Relaxed crystal structures

KCaGaNF (P4/nmm), relaxed in r2SCAN:
{"group": "P4/nmm", "origin": 2, "cell": {"a": 3.596, "c": 12.995}, "sites": [["Ga", "2c", 0.25, 0.25, 0.0475], ["N", "2c", 0.25, 0.25, 0.1893], ["K", "2c", 0.25, 0.25, 0.3986], ["F", "2c", 0.25, 0.25, 0.6135], ["Ca", "2c", 0.25, 0.25, 0.7981]]}

Ca5Ga2O3N2 (I4/mmm), relaxed in r2SCAN:
{"group": "I4/mmm", "cell": {"a": 3.474, "c": 29.355}, "sites": [["O", "2a", 0, 0, 0], ["Ca", "4e", 0, 0, 0.0808], ["N", "4e", 0, 0, 0.1657], ["Ga", "4e", 0, 0, 0.2286], ["Ca", "4e", 0, 0, 0.3403], ["O", "4e", 0, 0, 0.4198], ["Ca", "2b", 0, 0, 0.5]]}

NaCaGaNF (P4/nmm), relaxed in r2SCAN:
{"group": "P4/nmm", "origin": 2, "cell": {"a": 3.482, "c": 12.146}, "sites": [["Ga", "2c", 0.25, 0.25, 0.0513], ["N", "2c", 0.25, 0.25, 0.2033], ["Na", "2c", 0.25, 0.25, 0.4049], ["F", "2c", 0.25, 0.25, 0.5904], ["Ca", "2c", 0.25, 0.25, 0.7819]]}

NaCa2Ga2N2F (I4/mmm), relaxed in r2SCAN:
{"group": "I4/mmm", "cell": {"a": 3.506, "c": 19.794}, "sites": [["Na", "2a", 0, 0, 0], ["N", "4e", 0, 0, 0.1252], ["Ga", "4e", 0, 0, 0.2185], ["Ca", "4e", 0, 0, 0.3831], ["F", "2b", 0, 0, 0.5]]}

NaCa2Ga2N2H (I4/mmm), relaxed in r2SCAN:
{"group": "I4/mmm", "cell": {"a": 3.513, "c": 19.91}, "sites": [["Na", "2a", 0, 0, 0], ["N", "4e", 0, 0, 0.126], ["Ga", "4e", 0, 0, 0.2187], ["Ca", "4e", 0, 0, 0.3821], ["H", "2b", 0, 0, 0.5]]}

LiCa2Ga2N2F (I4/mmm), relaxed in r2SCAN:
{"group": "I4/mmm", "cell": {"a": 3.514, "c": 19.064}, "sites": [["Li", "2a", 0, 0, 0], ["N", "4e", 0, 0, 0.1199], ["Ga", "4e", 0, 0, 0.2168], ["Ca", "4e", 0, 0, 0.3855], ["F", "2b", 0, 0, 0.5]]}

LiCa2Ga2N2H (I4/mmm), relaxed in r2SCAN:
{"group": "I4/mmm", "cell": {"a": 3.517, "c": 18.897}, "sites": [["Li", "2a", 0, 0, 0], ["N", "4e", 0, 0, 0.1189], ["Ga", "4e", 0, 0, 0.2166], ["Ca", "4e", 0, 0, 0.3869], ["H", "2b", 0, 0, 0.5]]}

NaCa2Ga2N2F (P4/nmm), relaxed in r2SCAN:
{"group": "P4/nmm", "origin": 2, "cell": {"a": 3.517, "c": 19.641}, "sites": [["N", "2c", 0.25, 0.25, 0.0664], ["Ga", "2c", 0.25, 0.25, 0.1603], ["Ca", "2c", 0.25, 0.25, 0.3263], ["F", "2c", 0.25, 0.25, 0.4442], ["Na", "2c", 0.25, 0.25, 0.5587], ["N", "2c", 0.25, 0.25, 0.6826], ["Ga", "2c", 0.25, 0.25, 0.7765], ["Ca", "2c", 0.25, 0.25, 0.9429]]}

NaCa2Ga2N2F (Cmcm), relaxed in r2SCAN:
{"group": "Cmcm", "cell": {"a": 5.037, "b": 19.191, "c": 5.051}, "sites": [["Ca", "4c", 0, 0.2497, 0.25], ["N", "4c", 0, 0.3693, 0.25], ["N", "4c", 0, 0.1302, 0.25], ["Ga", "4c", 0, 0.4656, 0.25], ["Ga", "4c", 0, 0.0341, 0.25], ["F", "4c", 0, 0.7529, 0.25], ["Ca", "4c", 0, 0.8737, 0.25], ["Na", "4c", 0, 0.6276, 0.25]]}
